Relaxed point defects in AgAcOSe (P4/nmm)

Each is one defect in a periodic cell, named by the atoms that it adds and removes. Nearby atoms may have rearranged, and its site needn't be the most stable one. Unless it was free, the lattice is the bulk crystal's, which may come from another functional.

Ag in place of one Se atom (Ac12Ag13O12Se11, charge -3, atomic moments summing to 1 μB), loosely relaxed in r2SCAN:
48
Lattice="-4.2425 8.485 0 0 -4.2425 -9.5071 -8.485 -8.485 0" pbc="T T T"
Ag -7.514 -9.443 -9.491
Ag -5.292 -7.432 -9.459
Ag -3.075 -5.406 -9.504
Ag -7.492 -5.343 -9.484
Ag -9.617 -3.248 -9.505
Ag -1.053 -3.191 -9.5
Ag -7.337 -1.027 -9.493
Se -9.518 -9.582 -7.664
Se -5.295 -5.292 -7.747
Se -9.547 -1.068 -7.74
Se -5.327 3.215 -7.66
Se -9.488 -5.218 -7.587
Se -5.377 -1.144 -7.555
Ac -3.176 1.05 -6.102
Ac -7.434 -7.41 -6.03
Ac -11.668 -3.179 -5.973
Ac -7.423 -3.175 -6.02
Ac -3.176 -3.197 -6.047
Ac -7.416 1.053 -6.025
O -7.415 -9.499 -4.764
O -9.554 -7.432 -4.77
O -5.306 -7.417 -4.774
O -5.296 -3.207 -4.761
O -1.094 -3.194 -4.751
O -3.169 -1.061 -4.789
O -5.296 1.054 -4.78
O -3.186 3.145 -4.789
O -7.41 -5.294 -4.739
O -9.523 -3.155 -4.747
O -7.435 -1.04 -4.725
O -7.431 3.175 -4.745
Ac -9.561 -5.282 -3.471
Ac -5.302 -5.297 -3.464
Ac -5.289 -1.068 -3.511
Ac -1.06 -1.068 -3.458
Ac -5.289 3.184 -3.456
Ac -9.558 -1.053 -3.43
Ag -3.169 5.306 -1.97
Se -7.443 -7.275 -1.81
Se -7.285 -3.155 -1.833
Se -3.322 -3.194 -1.846
Se -3.16 0.906 -1.825
Se -7.426 1.057 -1.75
Ag -9.642 -3.1 -0.196
Ag -11.675 -1.152 -0.162
Ag -3.205 3.273 -0.168
Ag -5.212 5.202 -0.226
Ag -5.225 1.127 0.001

Ag in place of one Se atom (Ac12Ag13O12Se11, charge -2, atomic moments summing to 1.5 μB), loosely relaxed in r2SCAN:
48
Lattice="-4.2425 8.485 0 0 -4.2425 -9.5071 -8.485 -8.485 0" pbc="T T T"
Ag -7.493 -9.472 -9.493
Ag -5.296 -7.426 -9.504
Ag -3.104 -5.374 -9.506
Ag -7.479 -5.336 -9.497
Ag -1.051 -3.188 -9.502
Ag -7.37 -1.035 -9.504
Se -5.3 -5.298 -7.751
Se -9.503 -9.591 -7.656
Se -9.512 -5.241 -7.665
Se -9.539 -1.053 -7.742
Se -5.341 -1.114 -7.666
Se -5.343 3.215 -7.659
Ac -3.178 1.048 -6.099
Ac -7.427 -7.412 -6.037
Ac -11.669 -3.181 -5.992
Ac -7.419 -3.18 -6.035
Ac -3.178 -3.196 -6.041
Ac -7.421 1.06 -6.031
O -7.411 -9.504 -4.77
O -9.552 -7.426 -4.777
O -5.303 -7.422 -4.764
O -7.41 -5.292 -4.751
O -9.521 -3.164 -4.766
O -5.302 -3.194 -4.754
O -1.088 -3.192 -4.757
O -3.182 -1.058 -4.781
O -5.3 1.047 -4.779
O -3.184 3.147 -4.797
O -7.426 -1.048 -4.743
O -7.432 3.176 -4.743
Ac -9.559 -5.291 -3.481
Ac -5.305 -5.295 -3.47
Ac -5.295 -1.062 -3.492
Ac -1.06 -1.059 -3.475
Ac -5.289 3.181 -3.474
Ac -9.559 -1.055 -3.446
Ag -3.181 5.298 -1.938
Se -7.432 -7.316 -1.798
Se -7.359 -3.155 -1.813
Se -3.241 -3.206 -1.821
Se -3.172 0.954 -1.809
Se -7.42 1.057 -1.765
Ag -9.659 -3.162 -0.098
Ag -11.704 -1.153 -0.108
Ag -3.154 3.267 -0.104
Ag -5.2 5.277 -0.112
Ag -9.604 1.025 -0.01
Ag -5.237 1.092 -0.016

Ag in place of one Se atom (Ac12Ag13O12Se11, charge -4, atomic moments summing to 0.5 μB), loosely relaxed in r2SCAN:
48
Lattice="-4.2425 8.485 0 0 -4.2425 -9.5071 -8.485 -8.485 0" pbc="T T T"
Ag -7.569 -9.41 -9.472
Ag -2.964 -5.45 -9.486
Ag -7.519 -5.335 -9.472
Ag -1.046 -3.202 -9.483
Ag -7.315 -1.016 -9.501
Ag -5.287 -7.422 -9.434
Se -5.286 -5.276 -7.761
Se -9.553 -1.08 -7.753
Se -9.494 -9.606 -7.577
Se -9.492 -5.236 -7.558
Se -5.371 -1.118 -7.554
Se -5.348 3.256 -7.517
Ac -3.176 1.047 -6.1
Ac -7.437 -7.41 -6.028
Ac -7.426 -3.172 -6.037
Ac -3.165 -3.197 -6.029
Ac -7.414 1.063 -6.022
Ac -11.678 -3.181 -5.943
O -7.404 -9.49 -4.751
O -9.55 -7.433 -4.771
O -5.306 -7.419 -4.78
O -7.4 -5.283 -4.761
O -5.308 -3.202 -4.78
O -9.511 -3.143 -4.753
O -3.176 -1.063 -4.783
O -5.301 1.046 -4.766
O -3.187 3.128 -4.778
O -1.097 -3.191 -4.704
O -7.444 -1.037 -4.731
O -7.44 3.171 -4.722
Ac -9.556 -5.276 -3.48
Ac -5.311 -5.288 -3.47
Ac -5.295 -1.078 -3.512
Ac -9.562 -1.052 -3.421
Ac -1.057 -1.065 -3.438
Ac -5.286 3.177 -3.444
Ag -3.156 5.284 -2.012
Se -3.365 -3.229 -1.856
Se -7.444 -7.162 -1.846
Se -7.257 -3.117 -1.837
Se -3.182 0.811 -1.84
Se -7.437 1.056 -1.737
Ag -11.803 -1.153 -0.282
Ag -3.074 3.242 -0.28
Ag -5.173 5.185 -0.271
Ag -9.659 -3.08 -0.246
Ag -9.7 0.92 -0.005
Ag -5.182 1.181 -0.004

Ag in place of one Ac atom (Ac11Ag13O12Se12, charge -2), loosely relaxed in r2SCAN:
48
Lattice="-4.2425 8.485 0 0 -4.2425 -9.5071 -8.485 -8.485 0" pbc="T T T"
Ag -11.658 -5.289 -9.461
Ag -3.179 -5.314 -9.501
Ag -9.555 -3.183 -9.478
Ag -1.033 -3.184 -9.471
Ag -7.426 -9.577 -9.433
Se -5.313 -5.288 -7.756
Se -5.308 -1.062 -7.768
Se -9.571 -9.534 -7.732
Se -9.531 -5.309 -7.74
Se -9.525 -1.054 -7.726
Se -5.319 3.162 -7.743
Ac -7.42 -7.49 -6.055
Ac -7.472 -3.2 -6.058
Ac -3.141 -3.172 -6.066
Ac -7.429 1.055 -6.077
Ac -3.179 1.122 -6.06
Ag -11.672 -3.169 -5.613
O -9.546 -7.432 -4.807
O -7.402 -5.335 -4.793
O -3.194 -5.309 -4.801
O -5.308 -3.188 -4.789
O -7.405 -1.047 -4.793
O -3.203 -1.024 -4.803
O -9.524 1.053 -4.792
O -5.332 1.053 -4.801
O -7.422 -9.42 -4.662
O -9.396 -3.198 -4.663
O -1.215 -3.176 -4.681
O -3.18 3.063 -4.673
Ac -9.56 -5.301 -3.526
Ac -5.305 -5.313 -3.536
Ac -9.561 -1.08 -3.522
Ac -1.057 -1.061 -3.526
Ac -5.3 -1.049 -3.535
Ac -5.287 3.206 -3.532
Se -7.418 -7.406 -1.77
Se -7.395 -3.199 -1.783
Se -3.206 -3.188 -1.804
Se -3.176 1.034 -1.774
Se -7.429 1.054 -1.805
Se -3.18 5.308 -1.8
Ag -9.533 -3.191 -0.007
Ag -5.298 -3.198 0
Ag -7.446 -1.084 -0.003
Ag -5.309 1.064 -0.042
Ag -7.444 3.181 -0.009
Ag -3.162 3.198 -0.007
Ag -5.304 5.314 -0.038

Ac in place of one O atom (Ac13Ag12O11Se12, charge +1), loosely relaxed in r2SCAN:
48
Lattice="-4.2425 8.485 0 0 -4.2425 -9.5071 -8.485 -8.485 0" pbc="T T T"
Ag -7.538 -1.063 -9.457
Ag -9.357 -7.395 -9.448
Ag -11.534 -5.461 -9.444
Ag -7.453 -5.306 -9.444
Ag -5.402 -3.184 -9.428
Ag -5.663 1.109 -9.368
Ag -3.002 -1.709 -9.131
Se -5.303 -5.262 -7.684
Se -5.34 -1.091 -7.703
Se -9.459 -0.914 -7.66
Se -5.308 3.261 -7.745
Se -9.535 -5.089 -7.641
Se -9.682 -9.226 -7.468
Ac -11.816 -2.865 -6.912
Ac -7.321 1.17 -6.181
Ac -7.37 -7.381 -6.066
Ac -7.334 -3.178 -6.062
Ac -3.174 -3.172 -6.043
Ac -3.158 1.255 -5.998
O -11.48 -1.152 -5.087
O -7.275 -0.969 -4.899
O -5.173 -7.291 -4.838
O -3.256 -0.995 -4.822
O -5.123 5.303 -4.759
O -9.522 -7.438 -4.697
O -7.393 -5.31 -4.686
O -3.135 -5.239 -4.744
O -5.277 -3.175 -4.735
O -5.287 1.15 -4.745
O -3.032 3.213 -4.379
Ac -11.356 -3.044 -3.71
Ac -9.157 -0.714 -3.558
Ac -5.261 -5.235 -3.458
Ac -5.275 -1.02 -3.499
Ac -1.307 -1.023 -3.527
Ac -5.41 3.089 -3.364
Ac -9.247 -5.673 -3.167
Se -7.362 -8.184 -2.148
Se -7.576 -3.075 -1.962
Se -3.236 -3.165 -1.826
Se -3.181 0.943 -1.783
Se -7.396 1.096 -1.733
Se -3.349 4.8 -0.955
Ag -7.48 -5.334 -0.165
Ag -0.744 1 -0.228
Ag -9.734 1.152 -0.214
Ag -5.482 -3.21 -0.084
Ag -3.335 -1.036 0.001

Ac in place of one O atom (Ac13Ag12O11Se12, charge +3), loosely relaxed in r2SCAN:
48
Lattice="-4.2425 8.485 0 0 -4.2425 -9.5071 -8.485 -8.485 0" pbc="T T T"
Ag -9.413 -3.195 -9.473
Ag -7.556 -1.037 -9.458
Ag -5.505 -3.201 -9.385
Ag -5.884 1.168 -9.304
Ag -3.197 -1.616 -9.193
Se -9.462 -9.578 -7.756
Se -5.293 -5.313 -7.733
Se -9.586 -1.13 -7.665
Se -5.385 -1.096 -7.686
Se -5.322 3.255 -7.727
Se -9.468 -5.235 -7.644
Ac -11.775 -3.181 -6.59
Ac -7.326 -7.472 -6.152
Ac -7.362 1.117 -6.179
Ac -3.151 1.106 -6.159
Ac -7.335 -3.171 -6.081
Ac -3.152 -3.184 -6.063
O -9.48 -7.512 -4.877
O -5.216 -7.327 -4.859
O -7.364 -5.351 -4.828
O -3.139 -5.263 -4.785
O -5.273 -3.166 -4.782
O -7.365 -0.972 -4.829
O -3.159 -1.016 -4.846
O -5.252 1.116 -4.84
O -5.063 5.31 -4.662
O -11.524 -1.122 -4.605
O -3.014 3.292 -4.635
Ac -5.261 -5.217 -3.502
Ac -5.267 -1.024 -3.549
Ac -1.23 -0.974 -3.487
Ac -5.42 3.05 -3.465
Ac -9.237 -5.673 -3.44
Ac -11.342 -3.154 -3.448
Ac -9.242 -0.65 -3.444
Se -7.679 -3.175 -2.061
Se -3.255 -3.149 -1.865
Se -3.146 1.089 -1.87
Se -7.314 -7.456 -1.764
Se -7.349 1.123 -1.769
Se -3.461 5.073 -0.677
Ag -7.346 -5.21 -0.097
Ag -5.379 -3.188 -0.111
Ag -3.4 -0.894 -0.112
Ag -0.987 0.937 -0.103
Ag -9.386 -3.161 -0.038
Ag -7.404 -1.164 -0.02
Ag -11.464 -0.957 -0.017

Ac in place of one O atom (Ac13Ag12O11Se12, charge +2, atomic moments summing to 0.4 μB), loosely relaxed in r2SCAN:
48
Lattice="-4.2425 8.485 0 0 -4.2425 -9.5071 -8.485 -8.485 0" pbc="T T T"
Ag -7.422 -1.121 -9.496
Ag -9.396 -7.468 -9.44
Ag -7.502 -5.298 -9.419
Ag -3.271 -5.231 -9.41
Ag -5.381 -3.187 -9.381
Ag -5.637 1.137 -9.326
Ag -2.997 -1.61 -9.125
Se -9.378 -0.862 -7.782
Se -5.336 -5.29 -7.678
Se -5.3 -1.068 -7.679
Se -5.265 3.326 -7.731
Se -9.541 -5.124 -7.647
Se -9.655 -9.26 -7.442
Ac -11.657 -2.804 -7.136
Ac -7.332 1.169 -6.165
Ac -7.289 -3.187 -6.115
Ac -7.378 -7.416 -6.014
Ac -3.137 -3.162 -6
Ac -3.164 1.216 -5.975
O -11.225 -1.243 -5.249
O -7.319 -1.016 -4.909
O -5.181 -7.314 -4.808
O -5.29 -3.185 -4.754
O -3.265 -1.004 -4.762
O -7.43 -5.286 -4.69
O -5.309 1.119 -4.729
O -7.385 3.231 -4.726
O -9.54 -7.487 -4.64
O -5.249 5.332 -4.542
O -3.055 3.178 -4.392
Ac -11.496 -3.059 -3.828
Ac -9.179 -0.766 -3.555
Ac -5.276 -5.243 -3.464
Ac -5.321 -1.043 -3.492
Ac -1.451 -1.01 -3.311
Ac -5.45 3.039 -3.313
Ac -9.29 -5.659 -3.186
Se -7.389 -8.16 -2.233
Se -7.543 -3.061 -1.886
Se -3.278 -3.185 -1.749
Se -7.397 1.043 -1.747
Se -3.249 0.983 -1.716
Se -3.361 4.869 -1.029
Ag -7.429 -5.309 -0.286
Ag -0.772 1.058 -0.271
Ag -9.705 1.163 -0.34
Ag -5.448 -3.119 -0.087
Ag -11.515 -1.177 -0.001

Ac in place of one O atom (Ac13Ag12O11Se12, charge +4, atomic moments summing to 0.4 μB), loosely relaxed in r2SCAN:
48
Lattice="-4.2425 8.485 0 0 -4.2425 -9.5071 -8.485 -8.485 0" pbc="T T T"
Ag -9.397 -3.201 -9.486
Ag -7.507 -1.05 -9.466
Ag -5.485 -3.192 -9.383
Ag -5.905 1.192 -9.292
Ag -3.194 -1.58 -9.237
Se -9.483 -9.542 -7.761
Se -5.314 -5.334 -7.745
Se -9.479 -5.24 -7.652
Se -9.599 -1.087 -7.747
Se -5.37 -1.093 -7.684
Se -5.336 3.265 -7.722
Ac -11.791 -3.177 -6.651
Ac -7.374 1.105 -6.168
Ac -7.326 -7.479 -6.119
Ac -7.324 -3.17 -6.105
Ac -3.16 -3.179 -6.075
Ac -3.144 1.101 -6.14
O -9.465 -7.527 -4.835
O -5.222 -7.332 -4.826
O -7.386 -5.326 -4.809
O -3.141 -5.262 -4.791
O -5.283 -3.167 -4.811
O -7.403 -1.011 -4.821
O -3.15 -1.029 -4.829
O -5.26 1.103 -4.84
O -2.969 3.304 -4.673
O -11.471 -1.161 -4.64
O -5.042 5.302 -4.641
Ac -5.259 -5.207 -3.506
Ac -11.338 -3.173 -3.475
Ac -5.272 -1.033 -3.549
Ac -1.237 -0.993 -3.461
Ac -5.429 3.04 -3.468
Ac -9.229 -5.696 -3.408
Ac -9.234 -0.638 -3.4
Se -7.601 -3.167 -1.948
Se -3.264 -3.163 -1.855
Se -3.149 1.093 -1.881
Se -7.31 -7.476 -1.764
Se -7.338 1.125 -1.772
Se -3.517 5.098 -0.726
Ag -7.382 -5.237 -0.106
Ag -9.443 -3.155 -0.053
Ag -5.327 -3.174 -0.096
Ag -3.391 -0.864 -0.103
Ag -0.997 0.944 -0.111
Ag -7.408 -1.147 -0.007
Ag -11.488 -0.958 0

Ac in place of one Se atom (Ac13Ag12O12Se11, charge +1), loosely relaxed in r2SCAN:
48
Lattice="-4.2425 8.485 0 0 -4.2425 -9.5071 -8.485 -8.485 0" pbc="T T T"
Ag -7.518 -9.511 -9.48
Ag -3.105 -5.308 -9.479
Ag -7.303 -0.968 -9.476
Ag -5.314 -7.435 -9.399
Ag -7.504 -5.405 -9.429
Ag -9.559 -3.231 -9.423
Ag -5.273 -3.195 -9.43
Ag -1.064 -3.196 -9.437
Se -5.313 -5.293 -7.706
Se -9.563 -1.117 -7.676
Se -5.26 -1.04 -7.733
Se -9.558 -5.288 -7.627
Se -9.445 -9.608 -7.531
Se -5.315 3.287 -7.514
Ac -11.681 -3.193 -6.209
Ac -7.422 1.054 -6.185
Ac -3.197 1.115 -6.096
Ac -7.398 -7.479 -6.043
Ac -7.433 -3.202 -6.022
Ac -3.184 -3.165 -6.026
O -9.527 -7.424 -4.768
O -7.384 -5.346 -4.768
O -3.235 -5.324 -4.794
O -5.316 -3.182 -4.781
O -7.394 -1.037 -4.812
O -3.217 -1.002 -4.781
O -9.526 1.049 -4.811
O -5.336 1.042 -4.823
O -9.596 -3.189 -4.465
O -3.182 3.291 -4.451
O -11.651 -1.248 -4.401
O -5.213 5.297 -4.406
Ac -5.3 -5.276 -3.477
Ac -5.318 -1.084 -3.491
Ac -5.557 2.959 -3.467
Ac -9.29 -5.475 -3.386
Ac -9.312 -0.86 -3.434
Ac -1.297 -0.902 -3.37
Ac -11.642 -3.256 -2.886
Se -7.287 -3.172 -1.78
Se -3.382 -3.201 -1.785
Se -7.359 -7.448 -1.717
Se -7.426 1.058 -1.675
Se -3.21 1.162 -1.703
Ag -5.218 5.418 -0.377
Ag -9.678 -3.205 -0.299
Ag -11.772 -1.251 -0.232
Ag -3.134 3.437 -0.07

Ac in place of one Se atom (Ac13Ag12O12Se11, charge +3), loosely relaxed in r2SCAN:
48
Lattice="-4.2425 8.485 0 0 -4.2425 -9.5071 -8.485 -8.485 0" pbc="T T T"
Ag -7.437 -9.58 -9.506
Ag -1.07 -3.154 -9.477
Ag -7.405 -1.024 -9.451
Ag -7.462 -5.369 -9.44
Ag -9.553 -3.23 -9.449
Ag -5.297 -3.177 -9.444
Se -5.314 -5.305 -7.724
Se -9.571 -1.111 -7.688
Se -5.293 -1.08 -7.708
Se -5.297 3.255 -7.678
Se -9.501 -9.581 -7.644
Se -9.554 -5.268 -7.616
Ac -11.689 -3.176 -6.269
Ac -7.422 1.06 -6.192
Ac -7.378 -7.473 -6.08
Ac -3.222 1.105 -6.127
Ac -7.41 -3.194 -6.016
Ac -3.2 -3.184 -6.045
O -9.552 -7.423 -4.834
O -5.274 -7.407 -4.813
O -7.378 -5.348 -4.773
O -3.213 -5.314 -4.809
O -7.39 -1.044 -4.801
O -3.229 -1.006 -4.802
O -5.333 1.036 -4.824
O -5.3 -3.188 -4.738
O -11.67 -1.212 -4.46
O -9.674 -3.187 -4.386
O -3.184 3.341 -4.437
O -5.184 5.312 -4.431
Ac -5.281 -5.286 -3.472
Ac -5.321 -1.069 -3.479
Ac -5.54 2.942 -3.462
Ac -9.303 -5.506 -3.421
Ac -1.315 -0.857 -3.446
Ac -9.307 -0.818 -3.446
Ac -11.668 -3.185 -2.954
Se -7.406 -7.579 -1.704
Se -7.454 -3.221 -1.734
Se -3.109 -3.164 -1.731
Se -7.426 1.054 -1.686
Se -3.197 1.207 -1.704
Ag -9.664 -3.191 -0.089
Ag -5.174 5.318 -0.054
Ag -5.295 -3.179 -0.016
Ag -11.645 -1.305 -0.023
Ag -3.192 -1.008 -0.013
Ag -3.173 3.428 -0.023

Ac in place of one Se atom (Ac13Ag12O12Se11, charge +5), loosely relaxed in r2SCAN:
48
Lattice="-4.2425 8.485 0 0 -4.2425 -9.5071 -8.485 -8.485 0" pbc="T T T"
Ag -7.367 -5.302 -9.487
Ag -9.497 -3.197 -9.472
Ag -5.345 -3.178 -9.472
Ag -7.49 -1.052 -9.476
Ag -5.417 1.103 -9.463
Ag -9.396 -7.433 -9.397
Ag -11.647 -5.274 -9.416
Ag -3.16 -1.1 -9.403
Se -5.306 -5.293 -7.755
Se -5.254 -0.987 -7.811
Se -5.271 3.21 -7.753
Se -9.53 -9.554 -7.727
Se -9.593 -5.344 -7.721
Se -9.58 -1.118 -7.703
Ac -11.672 -3.17 -6.227
Ac -7.433 1.067 -6.22
Ac -7.366 -7.476 -6.113
Ac -7.404 -3.2 -6.068
Ac -3.23 1.103 -6.091
Ac -3.193 -3.18 -6.048
O -9.542 -7.433 -4.879
O -3.218 -5.302 -4.851
O -7.382 -1.055 -4.87
O -5.277 -7.409 -4.848
O -7.375 -5.346 -4.846
O -5.307 -3.18 -4.798
O -3.241 -1.008 -4.828
O -5.342 1.047 -4.839
O -9.713 -3.204 -4.386
O -11.67 -1.269 -4.434
O -3.179 3.393 -4.385
O -5.155 5.314 -4.399
Ac -9.277 -5.527 -3.476
Ac -5.288 -5.291 -3.522
Ac -5.332 -1.066 -3.518
Ac -1.323 -0.856 -3.485
Ac -9.292 -0.832 -3.5
Ac -5.56 2.957 -3.476
Ac -11.651 -3.199 -2.876
Se -7.395 -7.664 -1.771
Se -3.092 -3.134 -1.751
Se -3.188 1.282 -1.762
Se -7.54 -3.248 -1.748
Se -7.436 1.059 -1.731
Ag -5.31 -3.169 -0.093
Ag -3.257 -0.936 -0.053
Ag -7.345 -5.416 -0.047
Ag -1.047 1.073 -0.01

Ac in place of one Se atom (Ac13Ag12O12Se11, charge -1), loosely relaxed in r2SCAN:
48
Lattice="-4.2425 8.485 0 0 -4.2425 -9.5071 -8.485 -8.485 0" pbc="T T T"
Ag -7.637 -9.4 -9.479
Ag -3.03 -5.371 -9.481
Ag -1.08 -3.176 -9.494
Ag -7.222 -0.954 -9.477
Ag -5.29 -7.445 -9.401
Ag -7.57 -5.43 -9.401
Ag -9.628 -3.361 -9.439
Ag -5.148 -3.071 -9.441
Se -5.313 -5.286 -7.746
Se -9.571 -1.119 -7.72
Se -5.334 -1.118 -7.566
Se -9.48 -9.607 -7.522
Se -9.541 -5.223 -7.462
Se -5.303 3.29 -7.536
Ac -11.683 -3.154 -6.213
Ac -7.429 1.038 -6.16
Ac -3.201 1.119 -6.099
Ac -7.399 -7.481 -6.047
Ac -7.431 -3.178 -6.015
Ac -3.169 -3.185 -6.03
O -9.525 -7.419 -4.783
O -5.29 -7.425 -4.823
O -7.369 -5.331 -4.771
O -3.219 -5.341 -4.779
O -5.303 -3.208 -4.786
O -7.422 -1.033 -4.777
O -3.201 -1.029 -4.806
O -5.346 1.036 -4.813
O -11.656 -1.18 -4.496
O -3.207 3.23 -4.546
O -5.216 5.29 -4.462
O -9.626 -3.163 -4.434
Ac -5.293 -5.282 -3.463
Ac -5.305 -1.101 -3.507
Ac -9.309 -5.441 -3.428
Ac -9.363 -0.863 -3.387
Ac -1.253 -0.902 -3.416
Ac -5.55 2.941 -3.431
Ac -11.691 -3.331 -2.887
Se -7.371 -7.217 -1.766
Se -3.368 -3.229 -1.828
Se -7.211 -3.135 -1.827
Se -3.228 0.923 -1.816
Se -7.422 1.051 -1.647
Ag -9.706 -3.102 -0.473
Ag -11.692 -1.202 -0.474
Ag -5.144 5.363 -0.419
Ag -3.144 3.413 -0.227

Ac in place of one Se atom (Ac13Ag12O12Se11, charge +2, atomic moments summing to 0.5 μB), loosely relaxed in r2SCAN:
48
Lattice="-4.2425 8.485 0 0 -4.2425 -9.5071 -8.485 -8.485 0" pbc="T T T"
Ag -7.475 -9.544 -9.496
Ag -3.147 -5.287 -9.491
Ag -1.061 -3.18 -9.459
Ag -7.348 -0.996 -9.457
Ag -5.307 -7.433 -9.449
Ag -7.481 -5.392 -9.427
Ag -9.551 -3.228 -9.433
Ag -5.277 -3.184 -9.43
Se -5.317 -5.297 -7.709
Se -9.57 -1.11 -7.679
Se -5.296 -1.059 -7.7
Se -9.477 -9.579 -7.619
Se -9.549 -5.274 -7.61
Se -5.309 3.259 -7.629
Ac -11.678 -3.18 -6.256
Ac -7.417 1.055 -6.18
Ac -7.394 -7.478 -6.054
Ac -3.21 1.11 -6.107
Ac -7.428 -3.195 -6.012
Ac -3.19 -3.175 -6.031
O -9.544 -7.425 -4.795
O -7.375 -5.351 -4.768
O -3.221 -5.319 -4.797
O -5.306 -3.19 -4.755
O -7.391 -1.037 -4.793
O -3.225 -1.001 -4.792
O -5.332 1.049 -4.81
O -9.523 1.057 -4.808
O -3.184 3.322 -4.462
O -9.624 -3.19 -4.44
O -11.669 -1.233 -4.433
O -5.213 5.309 -4.441
Ac -5.288 -5.284 -3.469
Ac -5.316 -1.083 -3.482
Ac -5.55 2.962 -3.451
Ac -9.294 -5.482 -3.413
Ac -1.318 -0.878 -3.413
Ac -9.313 -0.85 -3.429
Ac -11.668 -3.218 -2.943
Se -7.342 -3.208 -1.763
Se -3.274 -3.165 -1.757
Se -7.397 -7.539 -1.701
Se -7.425 1.054 -1.673
Se -3.193 1.209 -1.694
Ag -5.196 5.346 -0.258
Ag -9.657 -3.187 -0.245
Ag -11.667 -1.306 -0.097
Ag -3.177 3.458 -0.021

Ac in place of one Se atom (Ac13Ag12O12Se11, charge +4, atomic moments summing to 0.5 μB), loosely relaxed in r2SCAN:
48
Lattice="-4.2425 8.485 0 0 -4.2425 -9.5071 -8.485 -8.485 0" pbc="T T T"
Ag -9.574 -7.43 -9.494
Ag -11.644 -5.473 -9.48
Ag -9.531 -3.212 -9.457
Ag -1.067 -3.155 -9.485
Ag -3.167 -0.893 -9.476
Ag -7.416 -5.336 -9.449
Ag -5.316 -3.182 -9.441
Ag -7.443 -1.042 -9.449
Se -9.523 -9.562 -7.679
Se -9.572 -5.307 -7.665
Se -5.312 -5.299 -7.726
Se -9.573 -1.119 -7.687
Se -5.268 -1.03 -7.75
Se -5.282 3.231 -7.716
Ac -11.682 -3.176 -6.259
Ac -7.427 1.065 -6.196
Ac -7.375 -7.48 -6.085
Ac -3.223 1.112 -6.078
Ac -7.413 -3.201 -6.026
Ac -3.199 -3.178 -6.035
O -9.544 -7.43 -4.836
O -5.275 -7.407 -4.818
O -7.379 -5.35 -4.797
O -3.215 -5.305 -4.82
O -5.307 -3.181 -4.761
O -7.385 -1.05 -4.824
O -3.233 -1.008 -4.797
O -5.343 1.042 -4.814
O -11.67 -1.236 -4.459
O -9.686 -3.202 -4.387
O -3.181 3.355 -4.422
O -5.172 5.314 -4.42
Ac -5.286 -5.281 -3.492
Ac -5.323 -1.071 -3.485
Ac -9.303 -0.827 -3.466
Ac -5.552 2.953 -3.457
Ac -9.287 -5.52 -3.433
Ac -1.319 -0.859 -3.45
Ac -11.658 -3.192 -2.929
Se -7.404 -7.63 -1.717
Se -7.5 -3.237 -1.723
Se -3.094 -3.147 -1.718
Se -7.431 1.056 -1.7
Se -3.197 1.255 -1.712
Ag -7.396 -5.374 -0.005
Ag -5.301 -3.174 -0.037
Ag -3.223 -0.977 -0.015
Ag -5.255 5.319 -0.004

Ac in place of one Ag atom (Ac13Ag11O12Se12, charge +2), relaxed in r2SCAN:
48
Lattice="-4.2425 8.485 0 0 -4.2425 -9.5071 -8.485 -8.485 0" pbc="T T T"
Ag -7.74 -9.233 -9.499
Ag -7.162 -5.596 -9.456
Ag -3.17 -5.354 -9.475
Ag -5.217 -3.263 -9.457
Ac -9.573 -3.173 -9.464
Ag -1.137 -3.092 -9.483
Ag -3.192 -1.014 -9.477
Ag -5.304 1.048 -9.449
Se -9.57 -9.517 -7.705
Se -5.268 -5.337 -7.696
Se -5.322 -1.081 -7.705
Se -5.272 3.207 -7.717
Se -9.505 -5.41 -7.621
Se -9.579 -0.952 -7.603
Ac -3.162 -3.184 -6.055
Ac -7.431 -7.422 -5.973
Ac -11.732 -3.178 -5.968
Ac -7.37 -3.189 -5.975
Ac -7.395 1.055 -6.021
Ac -3.192 1.055 -6.028
O -9.553 -3.189 -4.785
O -5.277 -3.188 -4.759
O -3.184 -1.065 -4.777
O -7.401 3.187 -4.774
O -7.444 -9.547 -4.726
O -9.572 -7.424 -4.738
O -7.412 -5.29 -4.72
O -1.078 -3.187 -4.73
O -7.397 -1.068 -4.738
O -9.526 1.055 -4.738
O -5.293 1.053 -4.747
O -3.196 3.191 -4.748
Ac -9.544 -1.092 -3.551
Ac -9.576 -5.296 -3.492
Ac -5.265 -5.281 -3.538
Ac -5.265 -1.055 -3.479
Ac -1.106 -1.05 -3.476
Ac -5.298 3.173 -3.477
Se -7.532 -7.401 -1.858
Se -7.408 -3.179 -1.83
Se -3.171 -3.184 -1.792
Se -7.321 1.018 -1.813
Se -3.186 1.053 -1.753
Se -3.196 5.283 -1.806
Ag -12.029 -1.089 -0.197
Ag -5.181 -3.457 -0.073
Ag -9.687 -2.87 -0.11
Ag -7.108 3.206 -0.142
